Relaxed point defects in ScInNa2S4 (P2/m)

Each is one defect in a periodic cell, named by the atoms that it adds and removes. Nearby atoms may have rearranged, and its site needn't be the most stable one. Unless it was free, the lattice is the bulk crystal's, which may come from another functional.

Na in place of one S atom (In6Na13S23Sc6, charge +1), relaxed in r2SCAN:
48
Lattice="6.5903 -7.5706 0 2.2297 7.5706 -6.6075 4.3606 7.5706 6.6075" pbc="T T T"
S 6.712 3.698 -5.07
S 3.146 5.711 -5.113
Na 7.628 -1.903 -3.384
Na 7.675 1.797 -3.358
Na 4.386 3.759 -3.384
Na 4.201 7.493 -3.302
Na 4.394 11.297 -3.338
Na 7.809 5.292 -3.19
S 8.717 7.562 -1.606
S 5.633 9.424 -1.594
S 5.598 -1.912 -1.521
S 2.097 0.049 -1.547
S 8.82 0.008 -1.508
S 2.154 3.854 -1.506
S 5.53 5.608 -1.515
S 5.502 13.199 -1.517
S 5.453 1.799 -1.445
S 8.778 3.652 -1.404
Sc 6.717 -0.097 -0.222
In 3.146 1.934 -0.224
In 9.865 5.661 -0.062
Sc 6.611 7.535 -0.095
Sc 6.508 -3.807 -0.022
In 9.971 1.856 -0.04
Sc 6.55 3.709 0.002
In 3.293 5.622 -0.015
In 9.882 9.531 0.002
Sc 6.629 11.396 0.012
In 3.494 -1.521 0.352
S 7.568 -1.885 1.434
S 1.107 1.848 1.395
S 4.349 3.661 1.438
S 10.966 3.728 1.398
S 7.614 5.623 1.393
S 4.375 7.523 1.366
S 10.903 7.56 1.357
S 7.612 9.421 1.396
S 7.439 1.764 1.482
Na 4.946 0.418 2.48
Na 8.763 -0.02 3.272
Na 8.819 3.824 3.286
Na 5.475 5.763 3.288
Na 8.7 7.516 3.264
Na 5.435 9.471 3.255
Na 5.793 2.57 3.594
S 9.838 1.888 5.106
S 6.705 4.071 5.407
Sc 4.333 7.535 6.533

Na in place of one S atom (In6Na13S23Sc6, charge +3), loosely relaxed in r2SCAN:
48
Lattice="6.5903 -7.5706 0 2.2297 7.5706 -6.6075 4.3606 7.5706 6.6075" pbc="T T T"
S 6.673 3.799 -5.181
S 3.233 5.724 -5.188
Na 7.637 -1.895 -3.358
Na 4.419 3.737 -3.394
Na 7.63 1.922 -3.308
Na 7.636 5.715 -3.301
Na 4.25 6.944 -3.049
S 5.446 -1.756 -1.562
S 5.642 1.917 -1.56
S 8.762 0.007 -1.475
S 8.773 3.759 -1.461
S 5.525 9.413 -1.508
S 5.558 13.214 -1.511
S 2.129 0.084 -1.396
S 2.135 3.795 -1.421
S 5.559 5.57 -1.366
S 8.817 7.526 -1.425
In 3.527 1.929 -0.381
Sc 6.405 -3.522 -0.228
Sc 13.045 7.401 -0.16
In 3.231 -1.87 -0.001
Sc 6.601 0.063 -0.01
In 9.887 1.88 -0.017
In 3.261 5.681 0.036
In 9.845 5.664 0.048
Sc 6.594 7.527 0.01
In 9.884 9.467 -0.004
Sc 6.591 11.282 -0.023
Sc 6.642 3.775 0.05
S 7.55 -1.908 1.392
S 4.315 0.057 1.393
S 4.258 3.684 1.443
S 10.986 3.784 1.404
S 4.375 7.553 1.435
S 11.059 7.622 1.446
S 7.623 9.461 1.44
S 7.636 1.871 1.47
S 7.634 5.66 1.489
Na 2.694 1.803 2.539
Na 8.748 7.594 3.194
Na 8.781 0.083 3.29
Na 8.762 3.778 3.275
Na 5.492 5.661 3.274
Na 5.442 9.475 3.27
Na 8.562 -3.268 3.423
Na 5.639 1.883 3.375
S 9.961 1.921 5.227
S 6.568 3.8 5.168

Na in place of one S atom (In6Na13S23Sc6, charge -1), loosely relaxed in r2SCAN:
48
Lattice="6.5903 -7.5706 0 2.2297 7.5706 -6.6075 4.3606 7.5706 6.6075" pbc="T T T"
S 6.698 3.708 -5.086
S 3.111 5.693 -5.104
Na 7.672 1.804 -3.367
Na 4.363 3.755 -3.359
Na 4.23 7.552 -3.362
Na 7.647 -1.956 -3.337
Na 7.81 5.244 -3.175
S 5.542 5.663 -1.561
S 8.686 7.585 -1.65
S 5.582 9.443 -1.589
S 5.585 -1.898 -1.532
S 8.847 -0.032 -1.53
S 5.605 1.883 -1.536
S 12.06 5.643 -1.499
S 8.795 3.665 -1.397
S 2.186 3.759 -1.41
Sc 6.712 -0.026 -0.324
Sc 6.611 7.554 -0.113
Sc 6.548 -3.818 -0.014
In 9.939 1.858 -0.024
Sc 6.545 3.755 -0.027
In 3.291 5.597 -0.033
In 9.875 5.665 -0.045
In 9.873 9.535 0.004
Sc 6.625 11.403 -0.01
In 3.288 1.711 0.077
In 3.405 -1.551 0.299
S 7.501 -1.828 1.433
S 10.989 3.701 1.428
S 7.65 5.667 1.374
S 4.388 7.544 1.351
S 10.915 7.548 1.37
S 7.615 9.425 1.399
S 7.514 -5.715 1.461
S 7.444 1.79 1.462
S 4.497 3.905 1.504
Na 5.096 0.224 2.427
Na 2.177 3.746 3.207
Na 8.772 -0.013 3.262
Na 8.793 3.823 3.285
Na 5.484 5.768 3.3
Na 8.691 7.548 3.296
Na 5.448 9.466 3.293
Na 5.686 2.5 3.541
S 9.809 1.903 5.105
S 6.383 7.584 5.058
S 6.637 4 5.34
Sc 10.921 -0.003 6.551

Na in place of one S atom (In6Na13S23Sc6, charge +2, atomic moments summing to 0.5 μB), loosely relaxed in r2SCAN:
48
Lattice="6.5903 -7.5706 0 2.2297 7.5706 -6.6075 4.3606 7.5706 6.6075" pbc="T T T"
S 6.629 3.769 -5.131
S 3.239 5.72 -5.139
Na 7.639 -1.875 -3.387
Na 7.653 1.822 -3.377
Na 4.36 3.77 -3.365
Na 4.289 7.563 -3.329
Na 7.785 5.099 -3.13
S 5.52 -1.852 -1.475
S 8.865 0.021 -1.541
S 2.164 0.053 -1.46
S 2.113 3.902 -1.513
S 5.556 5.637 -1.528
S 8.754 7.525 -1.548
S 5.606 9.438 -1.55
S 5.518 13.226 -1.482
S 5.444 1.839 -1.431
S 8.797 3.623 -1.339
Sc 6.783 -0.019 -0.275
In 3.138 2.03 -0.199
In 3.306 5.671 -0.054
Sc 6.617 7.537 -0.068
Sc 6.511 -3.766 -0.017
In 10.027 1.879 -0.021
Sc 6.551 3.739 0.026
In 9.874 5.643 -0.019
In 9.863 9.476 -0.029
Sc 6.603 11.379 0.014
In 3.329 -1.77 0.097
S 1.085 1.906 1.413
S 4.3 3.754 1.402
S 10.993 3.756 1.448
S 7.611 5.641 1.423
S 4.361 7.546 1.377
S 10.924 7.568 1.391
S 7.622 9.432 1.403
S 7.478 -1.815 1.45
S 7.398 1.771 1.495
Na 5.398 -0.006 2.5
Na 8.743 -3.784 3.289
Na 8.792 -0.005 3.287
Na 8.78 3.787 3.277
Na 5.474 5.784 3.304
Na 8.713 7.547 3.254
Na 5.451 9.471 3.276
Na 5.543 2.509 3.457
S 9.863 1.905 5.127
S 6.626 3.934 5.265
Sc 10.902 -0.004 6.57

Na in place of one Sc atom (In6Na13S24Sc5, charge -2), relaxed in r2SCAN:
48
Lattice="6.5903 -7.5706 0 2.2297 7.5706 -6.6075 4.3606 7.5706 6.6075" pbc="T T T"
S 6.65 3.805 -5.157
S 3.357 5.545 -5.082
Na 7.725 1.872 -3.353
Na 4.384 7.553 -3.357
Na 7.715 -1.874 -3.35
Na 4.423 3.729 -3.313
Na 7.713 5.664 -3.314
S 2.333 -0.002 -1.508
S 8.787 0.007 -1.46
S 5.56 1.91 -1.45
S 2.2 3.803 -1.473
S 12.056 5.553 -1.523
S 5.529 5.667 -1.465
S 8.757 7.558 -1.484
S 5.564 -1.868 -1.435
S 8.769 3.784 -1.442
S 5.526 9.419 -1.449
Sc 6.593 -3.831 -0.01
In 3.24 -1.87 0.011
Na 0.002 0.001 -0.001
Sc 6.58 0.002 -0.003
In 3.231 1.863 0.013
In 9.894 1.898 -0.005
Sc 6.591 3.786 -0.003
In 3.291 5.672 0
In 9.952 5.702 -0.017
Sc 6.602 7.565 -0.003
In 9.945 9.444 -0.019
Sc 6.591 11.401 0.005
S 7.659 -1.851 1.445
S 4.414 3.783 1.437
S 7.627 5.662 1.445
S 7.62 9.435 1.428
S 4.428 0.01 1.482
S 7.655 1.903 1.457
S 1.128 2.018 1.52
S 10.985 3.765 1.468
S 4.397 7.565 1.454
S 10.848 7.573 1.501
Na 5.474 1.902 3.309
Na 2.182 3.782 3.304
Na 8.762 3.839 3.306
Na 5.457 5.698 3.348
Na 8.771 7.572 3.299
Na 5.467 9.444 3.343
Na 8.804 0.014 3.357
S 9.827 2.026 5.077
S 6.534 3.767 5.15

Sc in place of one S atom (In6Na12S23Sc7, charge +1), loosely relaxed in r2SCAN:
48
Lattice="6.5903 -7.5706 0 2.2297 7.5706 -6.6075 4.3606 7.5706 6.6075" pbc="T T T"
S 9.64 1.846 -5.133
S 3.187 5.709 -5.086
S 6.64 3.815 -5.02
Na 7.626 -1.914 -3.418
Na 4.395 7.514 -3.382
Na 4.393 11.272 -3.353
Na 7.603 1.867 -3.291
Na 4.343 3.757 -3.32
Na 7.81 5.571 -3.259
S 8.971 -0.019 -1.591
S 5.7 9.403 -1.598
S 5.561 -1.93 -1.531
S 2.053 3.864 -1.543
S 5.57 5.571 -1.477
S 12.044 5.584 -1.454
S 8.816 3.67 -1.428
S 8.77 7.5 -1.448
S 5.614 1.721 -1.276
Sc 6.924 -0.283 -0.311
In 2.707 1.828 -0.305
In 10.125 1.85 -0.163
In 3.331 5.578 -0.052
Sc 6.427 -3.842 0.015
Sc 6.69 3.799 -0.036
In 9.893 5.647 0.027
Sc 6.637 7.521 -0.019
Sc 13.069 7.506 -0.018
Sc 6.674 11.411 0.043
In 9.882 9.542 0.115
In 3.513 -1.436 0.368
Sc 4.913 1.452 1.194
S 4.368 7.523 1.348
S 7.669 -1.97 1.413
S 10.964 3.678 1.414
S 7.368 1.663 1.539
S 7.664 5.61 1.46
S 10.882 7.555 1.47
S 7.604 9.415 1.471
S 4.5 3.821 1.564
Na 5.359 9.415 3.246
Na 8.778 -0.091 3.312
Na 8.8 3.795 3.327
Na 5.452 5.637 3.312
Na 8.651 7.519 3.363
Na 5.932 2.176 3.873
S 6.268 7.477 4.995
S 9.776 1.867 5.14
S 6.688 4.022 5.421

Sc in place of one S atom (In6Na12S23Sc7, charge +3), relaxed in r2SCAN:
48
Lattice="6.5903 -7.5706 0 2.2297 7.5706 -6.6075 4.3606 7.5706 6.6075" pbc="T T T"
S 3.199 5.703 -5.084
S 6.854 3.748 -4.983
Na 7.59 -1.858 -3.417
Na 4.467 3.753 -3.421
Na 7.698 1.832 -3.292
Na 10.842 3.936 -3.256
Na 7.768 5.588 -3.185
Na 4.151 7.205 -3.119
S 5.753 9.286 -1.949
S 2.083 3.98 -1.658
S 5.573 -1.934 -1.503
S 5.573 13.171 -1.463
S 8.71 0.061 -1.436
S 5.397 1.805 -1.447
S 5.51 5.529 -1.413
S 8.858 7.377 -1.384
S 8.723 3.621 -1.34
In 3.001 1.921 -0.811
In 10.19 1.863 -0.291
Sc 6.54 -3.748 -0.053
Sc 6.568 -0.149 -0.12
In 9.939 5.607 0.043
In 3.21 5.706 -0.031
Sc 6.699 7.382 -0.022
Sc 6.495 3.684 0.085
Sc 6.761 11.448 0.054
In 9.995 9.56 0.221
In 3.51 -1.47 0.418
S 11.027 3.671 1.338
S 4.384 7.606 1.288
S 7.601 -1.909 1.423
S 1.607 1.739 1.359
S 7.622 9.387 1.383
S 4.311 3.923 1.505
S 7.648 5.528 1.474
S 11.038 7.579 1.456
S 6.693 1.601 1.712
Sc 4.074 1.603 2.113
Na 8.738 7.45 3.224
Na 5.356 9.41 3.175
Na 8.773 -0.05 3.284
Na 8.848 3.795 3.348
Na 5.511 5.569 3.304
Na 6.175 2.091 4.169
S 6.407 7.457 4.925
S 9.883 1.871 5.195
S 6.815 4.078 5.515
Sc 4.362 7.484 6.526

Sc in place of one S atom (In6Na12S23Sc7, charge +5), relaxed in r2SCAN:
48
Lattice="6.5903 -7.5706 0 2.2297 7.5706 -6.6075 4.3606 7.5706 6.6075" pbc="T T T"
S 3.355 5.698 -5.411
S 6.713 3.628 -5.158
Na 4.423 3.653 -3.478
Na 7.569 -1.918 -3.434
Na 7.758 1.856 -3.362
Na 7.621 5.634 -3.319
Na 4.081 6.863 -3.157
S 2.126 3.874 -1.66
S 5.56 9.374 -1.661
S 8.701 0.011 -1.556
S 5.495 1.816 -1.581
S 5.391 -1.852 -1.495
S 8.743 3.721 -1.513
S 8.821 7.438 -1.474
S 5.471 5.519 -1.395
In 3.419 2.232 -0.391
Sc 6.52 -3.747 -0.161
Sc 6.615 -0.016 -0.076
In 9.846 1.862 -0.059
In 3.212 5.777 -0.065
In 9.847 9.395 -0.068
Sc 6.624 11.333 -0.146
Sc 6.677 3.735 -0.036
In 9.854 5.615 -0.033
Sc 6.62 7.452 -0.035
Sc 12.905 7.517 -0.002
In 3.398 -2.166 0.087
S 1.22 1.804 1.172
S 7.613 -1.916 1.318
S 11.02 3.772 1.27
S 4.399 7.562 1.345
S 7.601 9.425 1.338
S 4.353 -0.026 1.395
S 7.674 1.836 1.365
S 7.619 5.615 1.438
S 10.953 7.549 1.45
S 4.352 3.661 1.534
Sc 3.225 1.757 2.532
Na 8.803 7.53 3.124
Na 5.376 9.548 3.099
Na 8.844 0.005 3.217
Na 8.827 3.77 3.213
Na 5.458 5.598 3.196
Na 8.495 -3.259 3.411
Na 6.056 1.815 3.421
S 9.947 1.844 5.081
S 6.613 3.786 5.085
S 3.402 5.713 5.054

Sc in place of one S atom (In6Na12S23Sc7, charge +2, atomic moments summing to 0.7 μB), relaxed in r2SCAN:
48
Lattice="6.5903 -7.5706 0 2.2297 7.5706 -6.6075 4.3606 7.5706 6.6075" pbc="T T T"
S 3.187 5.683 -5.075
S 6.823 3.755 -5
Na 7.616 -1.889 -3.375
Na 7.824 1.839 -3.36
Na 4.458 3.741 -3.419
Na 10.844 3.953 -3.257
Na 7.756 5.593 -3.197
Na 4.141 7.228 -3.143
S 5.713 9.294 -1.904
S 5.578 1.832 -1.627
S 2.125 3.892 -1.603
S 5.586 -1.968 -1.495
S 5.572 13.194 -1.451
S 8.733 0.04 -1.432
S 5.51 5.545 -1.435
S 8.844 7.394 -1.397
S 8.749 3.644 -1.335
In 3.186 1.87 -0.697
In 10.204 1.86 -0.287
Sc 6.555 -0.125 -0.177
Sc 6.579 -3.804 -0.003
Sc 6.484 3.67 0.038
In 9.943 5.613 0.045
In 3.203 5.689 -0.028
Sc 6.678 7.396 -0.037
Sc 6.736 11.45 0.044
In 9.982 9.544 0.207
In 3.507 -1.48 0.423
S 4.383 7.602 1.309
S 7.58 -1.885 1.421
S 11.025 3.66 1.365
S 7.615 9.385 1.378
S 1.377 1.77 1.472
S 4.314 3.953 1.514
S 7.636 5.527 1.454
S 11.014 7.553 1.461
S 6.659 1.607 1.667
Sc 4.002 1.601 2.038
Na 8.74 7.449 3.224
Na 5.392 9.41 3.223
Na 8.769 -0.047 3.282
Na 5.517 5.598 3.318
Na 8.831 3.801 3.35
Na 6.107 2.095 4.129
S 6.415 7.491 4.965
S 9.858 1.866 5.191
S 6.79 4.064 5.5
Sc 4.387 7.535 6.577

Sc in place of one S atom (In6Na12S23Sc7, charge +4, atomic moments summing to 0.6 μB), relaxed in r2SCAN:
48
Lattice="6.5903 -7.5706 0 2.2297 7.5706 -6.6075 4.3606 7.5706 6.6075" pbc="T T T"
S 3.354 5.705 -5.394
S 6.68 3.645 -5.161
Na 7.58 -1.912 -3.413
Na 4.431 3.683 -3.44
Na 7.752 1.85 -3.34
Na 7.654 5.614 -3.305
Na 10.74 4.274 -3.18
Na 4.1 6.921 -3.157
S 5.569 9.414 -1.732
S 5.604 1.848 -1.59
S 2.11 3.893 -1.633
S 5.401 -1.836 -1.471
S 8.721 -0.016 -1.516
S 8.755 3.74 -1.486
S 8.837 7.465 -1.474
S 5.508 5.552 -1.428
In 3.267 1.867 -0.675
Sc 6.624 11.349 -0.162
Sc 6.554 -3.74 -0.11
Sc 6.615 0.012 -0.053
In 9.856 1.855 -0.067
In 3.235 5.701 -0.059
Sc 6.624 7.465 -0.053
In 9.858 9.411 -0.063
Sc 6.632 3.724 -0.044
In 9.86 5.624 -0.025
Sc 12.948 7.558 0.026
In 3.394 -2.122 0.083
S 11.035 3.762 1.274
S 4.412 7.554 1.331
S 7.604 9.446 1.333
S 7.625 -1.891 1.351
S 1.036 1.862 1.389
S 7.689 1.861 1.387
S 4.311 3.616 1.364
S 7.614 5.632 1.432
S 10.951 7.534 1.446
S 4.402 -0.08 1.485
Sc 3.203 1.776 2.42
Na 5.397 9.529 3.124
Na 8.854 0.017 3.221
Na 8.834 3.782 3.219
Na 5.426 5.546 3.155
Na 8.8 7.549 3.159
Na 6 1.817 3.405
S 9.963 1.865 5.1
S 6.616 3.799 5.076
S 3.41 5.741 5.062

Sc in place of one Na atom (In6Na11S24Sc7, charge +2), loosely relaxed in r2SCAN:
48
Lattice="6.5903 -7.5706 0 2.2297 7.5706 -6.6075 4.3606 7.5706 6.6075" pbc="T T T"
Sc 8.805 0.001 -6.545
S 3.311 5.674 -5.13
S 6.687 0.092 -4.965
S 9.765 1.911 -4.975
S 6.694 3.715 -4.968
Na 7.686 -1.984 -3.288
Sc 7.707 1.891 -3.302
Na 4.355 3.8 -3.3
Na 7.732 5.775 -3.323
Na 4.471 7.562 -3.311
S 8.729 0.071 -1.64
S 5.658 1.88 -1.645
S 8.732 3.7 -1.646
S 5.518 5.689 -1.484
S 5.552 9.477 -1.472
S 5.484 -1.94 -1.406
S 2.149 0.07 -1.41
S 2.182 3.746 -1.398
S 12.099 5.715 -1.394
S 8.83 7.562 -1.414
Sc 6.618 -0.009 -0.06
Sc 6.607 3.785 -0.07
Sc 6.568 -3.768 0.049
In 3.253 -1.841 -0.008
In 3.286 1.896 0.009
In 9.903 1.884 -0.045
In 3.344 5.626 0
In 9.886 5.677 -0.008
Sc 6.589 7.582 -0.021
In 9.875 9.474 0.039
Sc 6.603 11.346 0.018
S 7.703 -1.84 1.401
S 4.413 0.04 1.391
S 7.669 1.89 1.361
S 4.448 3.719 1.409
S 10.948 3.799 1.407
S 7.679 5.641 1.39
S 4.383 7.551 1.401
S 7.638 9.449 1.469
Na 8.79 0.038 3.301
Na 5.529 1.896 3.304
Na 2.254 3.841 3.296
Na 8.761 3.752 3.301
Na 5.479 5.678 3.302
Na 8.704 7.516 3.31
Na 5.429 9.463 3.297
S 9.88 1.899 5.243
S 6.576 3.806 5.201

In in place of one S atom (In7Na12S23Sc6, charge +1), loosely relaxed in r2SCAN:
48
Lattice="6.5903 -7.5706 0 2.2297 7.5706 -6.6075 4.3606 7.5706 6.6075" pbc="T T T"
S 3.329 5.744 -5.15
S 9.608 1.903 -5.129
S 6.555 3.926 -5.108
Na 7.662 -1.819 -3.36
Na 7.627 1.926 -3.257
Na 4.367 3.789 -3.272
Na 7.822 5.655 -3.268
Na 4.447 7.572 -3.308
Na 4.446 11.275 -3.318
S 8.974 -0.059 -1.558
S 2.029 3.911 -1.539
S 5.611 9.438 -1.462
S 8.825 3.74 -1.447
S 5.593 5.59 -1.449
S 12.055 5.619 -1.424
S 8.794 7.541 -1.426
S 5.436 -1.775 -1.318
S 5.657 1.751 -1.316
In 2.628 1.895 -0.331
In 3.153 -1.919 -0.102
Sc 7.015 -0.08 -0.114
In 10 1.896 -0.009
Sc 6.663 3.716 0.033
In 3.414 5.566 0.018
In 9.862 5.638 0.023
Sc 6.634 7.516 0.02
Sc 13.03 7.545 -0.013
Sc 6.583 11.349 0.035
Sc 6.461 -3.755 0.059
In 9.859 9.461 0.064
In 4.627 0.981 1.137
S 4.437 7.5 1.424
S 7.74 -1.948 1.459
S 7.821 1.829 1.457
S 11.047 3.787 1.5
S 7.686 5.64 1.484
S 10.927 7.571 1.494
S 7.64 9.459 1.493
S 4.566 3.682 1.565
Na 5.377 9.433 3.227
Na 8.82 -0.054 3.328
Na 8.821 3.813 3.319
Na 5.419 5.585 3.256
Na 8.692 7.575 3.342
Na 5.781 1.955 3.558
S 6.281 7.431 4.98
S 9.83 1.926 5.166
S 6.547 3.77 5.187

In in place of one S atom (In7Na12S23Sc6, charge +3), loosely relaxed in r2SCAN:
48
Lattice="6.5903 -7.5706 0 2.2297 7.5706 -6.6075 4.3606 7.5706 6.6075" pbc="T T T"
S 6.657 3.81 -5.163
S 3.241 5.666 -5.186
Na 7.622 -1.897 -3.35
Na 7.808 1.913 -3.361
Na 4.44 3.713 -3.412
Na 7.607 5.71 -3.28
Na 10.76 4.352 -3.111
Na 4.193 6.913 -3.017
S 5.697 1.907 -1.583
S 5.508 9.411 -1.629
S 5.457 -1.774 -1.488
S 5.592 13.273 -1.481
S 8.732 -0.004 -1.439
S 2.154 0.062 -1.42
S 2.139 3.825 -1.44
S 8.757 3.78 -1.433
S 8.817 7.521 -1.429
S 5.531 5.544 -1.332
In 3.532 1.944 -0.507
Sc 6.439 -3.56 -0.147
Sc 13.099 7.45 -0.08
Sc 6.599 11.298 -0.058
In 3.227 -1.888 0.006
Sc 6.617 0.069 0.014
In 9.884 1.879 -0.039
Sc 6.601 7.51 -0.01
In 9.888 9.467 -0.004
Sc 6.674 3.765 0.056
In 3.239 5.685 0.065
In 9.862 5.681 0.058
S 7.544 -1.872 1.432
S 4.282 0.101 1.436
S 10.995 3.771 1.375
S 4.384 7.564 1.418
S 7.607 9.447 1.405
S 7.65 1.881 1.486
S 4.244 3.64 1.463
S 7.632 5.661 1.493
S 11.043 7.611 1.458
In 2.373 1.821 2.297
Na 8.77 7.575 3.199
Na 8.8 0.106 3.318
Na 8.782 3.778 3.3
Na 5.493 5.672 3.277
Na 5.434 9.478 3.263
Na 5.628 1.864 3.359
S 6.572 3.787 5.149
S 9.974 1.925 5.253

In in place of one S atom (In7Na12S23Sc6, charge +5), relaxed in r2SCAN:
48
Lattice="6.5903 -7.5706 0 2.2297 7.5706 -6.6075 4.3606 7.5706 6.6075" pbc="T T T"
S 4.124 5.984 -5.3
S 6.744 3.414 -4.874
Na 4.47 0.17 -3.399
Na 7.71 -1.828 -3.329
Na 4.404 3.777 -3.264
Na 4.442 11.381 -3.191
Na 7.874 1.822 -3.131
Na 4.347 7.699 -3.148
Na 7.964 5.533 -2.662
S 2.036 0.384 -1.75
S 5.639 5.7 -1.496
S 8.823 -0.044 -1.435
S 2.056 4.055 -1.409
S 5.55 9.407 -1.446
S 5.686 13.297 -1.354
S 5.439 1.904 -1.331
S 8.874 3.691 -1.256
S 8.85 7.588 -1.326
S 5.235 -1.762 -1.167
In 3.162 2.158 -0.194
Sc 6.803 0.205 -0.12
In 3.541 5.714 -0.112
Sc 6.538 11.215 -0.103
Sc 6.58 -7.421 -0.023
Sc 6.581 -3.854 0.109
In 9.957 1.911 0.118
Sc 6.63 3.828 0.126
In 9.941 5.721 0.127
Sc 6.652 7.578 0.093
In 9.88 9.444 0.069
In 4.412 -1.801 1.304
S 4.323 3.782 1.436
S 1.206 1.941 1.455
S 7.612 1.893 1.516
S 11.088 3.884 1.486
S 4.328 7.565 1.455
S 11.12 7.575 1.523
S 7.643 9.558 1.464
S 7.632 5.708 1.579
S 6.927 -1.608 1.678
Na 5.225 5.66 3.097
Na 5.433 1.771 3.24
Na 8.807 3.738 3.241
Na 5.357 9.642 3.181
Na 8.759 0.052 3.401
S 6.45 3.547 4.952
S 9.878 2.007 5.215
In 7.072 5.767 5.471

In in place of one S atom (In7Na12S23Sc6, charge -1), loosely relaxed in r2SCAN:
48
Lattice="6.5903 -7.5706 0 2.2297 7.5706 -6.6075 4.3606 7.5706 6.6075" pbc="T T T"
S 6.759 3.69 -5.1
S 3.054 5.656 -5.097
Na 7.846 1.856 -3.399
Na 4.473 3.845 -3.384
Na 7.628 -1.921 -3.29
Na 7.79 5.549 -3.178
Na 4.206 7.482 -3.132
S 5.776 1.987 -1.661
S 8.825 -0.013 -1.458
S 2.239 3.788 -1.46
S 12.08 5.645 -1.471
S 5.615 -1.853 -1.446
S 8.833 3.784 -1.419
S 5.54 5.691 -1.435
S 8.774 7.596 -1.434
S 5.513 9.456 -1.424
In 3.398 1.821 -0.308
Sc 6.731 0.083 -0.211
Sc 6.59 -3.791 0.026
In 3.165 -1.863 -0.021
In 9.901 1.917 0.047
Sc 6.59 3.808 -0.007
In 9.899 5.688 0.009
Sc 6.609 7.586 0.009
Sc 6.548 11.377 0.04
In 3.329 5.628 0.068
In 9.913 9.473 0.063
S 7.633 -1.837 1.438
S 1.146 1.798 1.442
S 7.605 1.867 1.443
S 4.379 7.581 1.448
S 10.983 7.557 1.442
S 4.483 3.827 1.466
S 10.942 3.76 1.505
S 7.67 5.691 1.455
S 7.641 9.474 1.478
In 4.209 0.042 1.668
Na 8.759 0.003 3.329
Na 2.234 3.738 3.256
Na 8.752 3.828 3.34
Na 5.436 5.66 3.253
Na 8.749 7.582 3.306
Na 5.423 9.503 3.282
Na 5.563 2.03 3.452
S 6.327 7.557 4.914
S 9.856 1.924 5.152
S 6.531 3.802 5.218
Sc 4.378 7.565 6.552

In in place of one S atom (In7Na12S23Sc6, charge +2, atomic moments summing to 0.6 μB), loosely relaxed in r2SCAN:
48
Lattice="6.5903 -7.5706 0 2.2297 7.5706 -6.6075 4.3606 7.5706 6.6075" pbc="T T T"
S 6.59 3.902 -5.098
S 3.334 5.735 -5.147
Na 7.652 -1.842 -3.402
Na 7.631 1.916 -3.285
Na 4.377 3.79 -3.303
Na 4.456 7.561 -3.305
Na 4.43 11.293 -3.287
Na 7.828 5.625 -3.244
S 8.958 -0.022 -1.597
S 2.059 3.943 -1.569
S 5.606 9.438 -1.457
S 8.795 3.714 -1.421
S 5.571 5.593 -1.445
S 12.08 5.633 -1.422
S 8.79 7.527 -1.417
S 5.45 -1.804 -1.339
S 5.535 1.75 -1.292
In 2.744 1.992 -0.364
Sc 7.008 -0.113 -0.191
In 3.186 -1.946 -0.069
Sc 6.474 -3.765 0.042
In 9.986 1.884 -0.014
Sc 6.629 3.742 0.037
In 3.396 5.619 -0.006
In 9.863 5.642 0.026
Sc 6.624 7.53 0.027
Sc 13.065 7.549 -0.005
Sc 6.583 11.347 0.036
In 9.87 9.456 0.059
In 4.689 0.947 1.232
S 7.516 -5.661 1.447
S 7.731 -1.934 1.427
S 4.402 7.514 1.428
S 7.669 1.786 1.46
S 4.467 3.645 1.532
S 11.001 3.772 1.477
S 7.652 5.628 1.488
S 10.946 7.578 1.488
S 7.643 9.453 1.485
Na 5.391 9.435 3.231
Na 8.798 -0.047 3.336
Na 8.802 3.789 3.319
Na 5.423 5.603 3.281
Na 8.712 7.556 3.314
Na 5.733 1.981 3.639
S 6.401 7.481 5.056
S 9.856 1.917 5.168
S 6.562 3.784 5.201

In in place of one S atom (In7Na12S23Sc6, charge +4, atomic moments summing to 0.6 μB), relaxed in r2SCAN:
48
Lattice="6.5903 -7.5706 0 2.2297 7.5706 -6.6075 4.3606 7.5706 6.6075" pbc="T T T"
S 3.746 5.812 -5.339
S 6.734 3.63 -4.908
Na 4.436 0.13 -3.363
Na 7.717 -1.805 -3.344
Na 4.421 3.786 -3.268
Na 7.803 1.875 -3.179
Na 4.367 7.638 -3.19
Na 4.433 11.381 -3.229
Na 8.055 5.531 -2.762
S 2.039 0.309 -1.712
S 8.829 -0.02 -1.468
S 2.08 4.015 -1.453
S 5.636 5.69 -1.484
S 5.558 9.446 -1.431
S 5.588 13.29 -1.393
S 5.451 1.866 -1.309
S 8.848 3.684 -1.263
S 8.839 7.598 -1.345
S 5.26 -1.767 -1.13
In 3.169 2.132 -0.187
Sc 6.842 0.142 -0.068
In 3.467 5.72 -0.074
Sc 6.552 -7.489 -0.009
Sc 6.573 11.306 -0.043
Sc 6.597 -3.83 0.124
In 9.979 1.916 0.097
Sc 6.614 3.821 0.112
In 9.911 5.728 0.115
Sc 6.646 7.588 0.06
In 9.887 9.486 0.061
In 4.449 -1.495 1.431
S 1.203 1.888 1.448
S 4.326 3.788 1.436
S 7.615 1.885 1.522
S 11.068 3.891 1.497
S 4.359 7.582 1.452
S 11.069 7.624 1.525
S 7.666 9.546 1.463
S 7.33 -1.76 1.581
S 7.633 5.704 1.561
Na 5.261 5.674 3.138
Na 5.392 1.742 3.213
Na 5.388 9.632 3.207
Na 8.797 3.734 3.254
Na 8.77 0.043 3.381
S 6.437 3.55 4.919
S 9.867 2.004 5.227
In 7.099 5.712 5.638
